Relaxed structures: Pnma TiSi(001) on Fm-3m KBr(110)

5 cells of TiSi(001) on 4 of KBr(110), with [100] along [001]; the film is strained by +2.1% and +0.7% in the plane and −0.5% along its normal. The learned potential PET-MAD placed the film on the substrate, for up to three pairs of terminations. DFT then relaxed up to 6 Å on each side of the interface, with the rest of the substrate held and the rest of the film rigid, and the same atoms of each slab alone.

The interface (32 Br, 32 K, 50 Si and 50 Ti atoms), relaxed in r2SCAN+rVV10:
164
Lattice="0 6.5452 0 -18.5127 0 0 0 0 43.2" pbc="T T F"
Br -16.187 6.542 6.717
Br -11.559 6.542 6.717
Br -6.93 6.542 6.717
Br -2.302 6.542 6.717
K -16.205 3.267 6.78
K -11.577 3.267 6.78
K -6.949 3.267 6.78
K -2.32 3.267 6.78
K -18.507 0 8.952
K -13.879 0 8.952
K -9.251 0 8.952
K -4.623 0 8.952
Br -13.887 3.275 8.987
Br -9.259 3.275 8.987
Br -4.631 3.275 8.987
Br -0.003 3.275 8.987
Br -16.199 0 11.314
Br -11.57 0 11.314
Br -6.942 0 11.314
Br -2.314 0 11.314
K -16.199 3.273 11.314
K -11.57 3.273 11.314
K -6.942 3.273 11.314
K -2.314 3.273 11.314
K -13.884 0 13.628
K -9.256 0 13.628
K -4.628 0 13.628
K 0 0 13.628
Br -13.884 3.273 13.628
Br -9.256 3.273 13.628
Br -4.628 3.273 13.628
Br 0 3.273 13.628
Br -16.199 0 15.942
Br -11.57 0 15.942
Br -6.942 0 15.942
Br -2.314 0 15.942
K -16.199 3.273 15.942
K -11.57 3.273 15.942
K -6.942 3.273 15.942
K -2.314 3.273 15.942
K -13.884 0 18.256
K -9.256 0 18.256
K -4.628 0 18.256
K 0 0 18.256
Br -13.884 3.273 18.256
Br -9.256 3.273 18.256
Br -4.628 3.273 18.256
Br 0 3.273 18.256
Br -11.485 0.003 20.527
Br -6.938 0.011 20.503
Br -2.394 0.004 20.524
K -11.392 3.268 20.543
K -6.933 3.277 20.506
K -2.478 3.27 20.536
K -16.199 3.252 20.745
Br -16.2 6.526 20.689
K -9.126 0.001 22.892
K -4.741 0.005 22.893
Br -8.997 3.353 22.905
Br -4.846 3.355 22.903
K -13.659 6.503 22.858
K -0.231 6.501 22.866
Br -13.302 3.327 22.965
Br -0.557 3.324 22.956
Ti -12.542 2.842 25.548
Ti -8.78 2.837 25.508
Ti -5.031 2.836 25.507
Ti -1.27 2.841 25.545
Si -6.906 1.133 25.559
Si -10.66 1.158 25.595
Si -3.151 1.154 25.59
Si -17.984 1.115 25.701
Si -14.335 1.112 25.708
Ti -16.158 2.797 25.742
Si -6.904 4.434 26.441
Si -10.626 4.422 26.455
Si -3.183 4.423 26.454
Si -18.003 4.451 26.501
Si -14.319 4.454 26.505
Ti -8.775 6.343 26.717
Ti -5.035 6.343 26.717
Ti -16.162 6.296 26.773
Ti -12.451 6.326 26.753
Ti -1.355 6.328 26.752
Ti -10.606 2.089 28.019
Ti -6.904 2.083 27.997
Ti -3.201 2.087 28.016
Si -12.455 3.907 28.017
Si -8.755 3.904 27.983
Si -5.052 3.904 27.982
Si -1.353 3.907 28.015
Ti -18.005 2.114 28.063
Ti -14.315 2.115 28.065
Si -16.161 3.922 28.083
Si -16.16 0.62 29.127
Si -12.45 0.627 29.118
Si -8.752 0.623 29.103
Si -5.055 0.623 29.103
Si -1.357 0.627 29.118
Ti -18.027 5.349 29.145
Ti -14.294 5.35 29.147
Ti -10.599 5.339 29.121
Ti -6.903 5.337 29.11
Ti -3.208 5.339 29.12
Ti -8.755 3.019 30.435
Ti -5.053 3.019 30.435
Si -18.012 1.186 30.534
Si -14.309 1.186 30.534
Si -10.606 1.186 30.534
Si -6.904 1.186 30.534
Si -3.201 1.186 30.534
Ti -16.16 3.006 30.475
Ti -12.454 3.014 30.453
Ti -1.353 3.014 30.452
Si -18.012 4.459 31.58
Si -14.309 4.459 31.58
Si -10.607 4.459 31.58
Si -6.904 4.459 31.58
Si -3.201 4.459 31.58
Ti -16.16 6.289 31.656
Ti -12.458 6.289 31.656
Ti -8.755 6.289 31.656
Ti -5.053 6.289 31.656
Ti -1.35 6.289 31.656
Ti -18.011 2.077 32.951
Ti -14.308 2.077 32.951
Ti -10.606 2.077 32.951
Ti -6.903 2.077 32.951
Ti -3.201 2.077 32.951
Si -16.161 3.896 32.99
Si -12.458 3.896 32.99
Si -8.755 3.896 32.99
Si -5.053 3.896 32.99
Si -1.35 3.896 32.99
Si -16.161 0.641 34.058
Si -12.459 0.641 34.058
Si -8.756 0.641 34.058
Si -5.053 0.641 34.058
Si -1.351 0.641 34.058
Ti -18.013 5.366 34.082
Ti -14.31 5.366 34.082
Ti -10.608 5.366 34.082
Ti -6.905 5.366 34.082
Ti -3.203 5.366 34.082
Ti -16.162 3.05 35.387
Ti -12.459 3.05 35.387
Ti -8.757 3.05 35.387
Ti -5.054 3.05 35.387
Ti -1.352 3.05 35.387
Si -18.013 1.206 35.6
Si -14.311 1.206 35.6
Si -10.608 1.206 35.6
Si -6.906 1.206 35.6
Si -3.203 1.206 35.6
Ti -16.163 6.085 36.421
Ti -12.46 6.085 36.421
Ti -8.758 6.085 36.421
Ti -5.055 6.085 36.421
Ti -1.353 6.085 36.421
Si -18.012 4.402 36.512
Si -14.31 4.402 36.512
Si -10.607 4.402 36.512
Si -6.905 4.402 36.512
Si -3.202 4.402 36.512

The strained slab of Pnma TiSi(001) alone (50 Si and 50 Ti atoms), relaxed in r2SCAN+rVV10:
100
Lattice="0 6.5452 0 -18.5127 0 0 0 0 24" pbc="T T F"
Si -18.008 1.114 6.518
Si -14.306 1.114 6.518
Si -10.603 1.114 6.518
Si -6.901 1.114 6.518
Si -3.198 1.114 6.518
Ti -16.157 2.785 6.606
Ti -12.455 2.785 6.606
Ti -8.752 2.785 6.606
Ti -5.05 2.785 6.606
Ti -1.347 2.785 6.606
Si -18.008 4.419 7.429
Si -14.306 4.419 7.429
Si -10.603 4.419 7.429
Si -6.901 4.419 7.429
Si -3.198 4.419 7.429
Ti -16.157 6.314 7.665
Ti -12.454 6.314 7.665
Ti -8.752 6.314 7.665
Ti -5.049 6.314 7.665
Ti -1.347 6.314 7.665
Ti -18.008 2.086 8.965
Ti -14.305 2.086 8.965
Ti -10.603 2.086 8.965
Ti -6.9 2.086 8.965
Ti -3.198 2.086 8.965
Si -16.157 3.907 8.984
Si -12.454 3.907 8.984
Si -8.752 3.907 8.984
Si -5.049 3.907 8.984
Si -1.347 3.907 8.984
Si -16.157 0.616 10.053
Si -12.454 0.616 10.053
Si -8.752 0.616 10.053
Si -5.049 0.616 10.053
Si -1.347 0.616 10.053
Ti -18.008 5.343 10.075
Ti -14.305 5.343 10.075
Ti -10.603 5.343 10.075
Ti -6.9 5.343 10.075
Ti -3.198 5.343 10.075
Ti -16.157 3.004 11.401
Ti -12.454 3.004 11.401
Ti -8.752 3.004 11.401
Ti -5.049 3.004 11.401
Ti -1.347 3.004 11.401
Si -18.008 1.18 11.477
Si -14.306 1.18 11.477
Si -10.603 1.18 11.477
Si -6.901 1.18 11.477
Si -3.198 1.18 11.477
Si -18.008 4.453 12.523
Si -14.306 4.453 12.523
Si -10.603 4.453 12.523
Si -6.901 4.453 12.523
Si -3.198 4.453 12.523
Ti -16.157 6.283 12.598
Ti -12.454 6.283 12.598
Ti -8.752 6.283 12.598
Ti -5.049 6.283 12.598
Ti -1.347 6.283 12.598
Ti -18.008 2.071 13.894
Ti -14.305 2.071 13.894
Ti -10.602 2.071 13.894
Ti -6.9 2.071 13.894
Ti -3.197 2.071 13.894
Si -16.157 3.889 13.933
Si -12.455 3.889 13.933
Si -8.752 3.889 13.933
Si -5.05 3.889 13.933
Si -1.347 3.889 13.933
Si -16.158 0.635 15.001
Si -12.455 0.635 15.001
Si -8.753 0.635 15.001
Si -5.05 0.635 15.001
Si -1.347 0.635 15.001
Ti -18.009 5.359 15.025
Ti -14.307 5.359 15.025
Ti -10.604 5.359 15.025
Ti -6.902 5.359 15.025
Ti -3.199 5.359 15.025
Ti -16.158 3.044 16.33
Ti -12.456 3.044 16.33
Ti -8.753 3.044 16.33
Ti -5.051 3.044 16.33
Ti -1.348 3.044 16.33
Si -18.01 1.2 16.543
Si -14.307 1.2 16.543
Si -10.605 1.2 16.543
Si -6.902 1.2 16.543
Si -3.2 1.2 16.543
Ti -16.159 6.079 17.363
Ti -12.457 6.079 17.363
Ti -8.754 6.079 17.363
Ti -5.052 6.079 17.363
Ti -1.349 6.079 17.363
Si -18.009 4.396 17.455
Si -14.306 4.396 17.455
Si -10.604 4.396 17.455
Si -6.901 4.396 17.455
Si -3.199 4.396 17.455
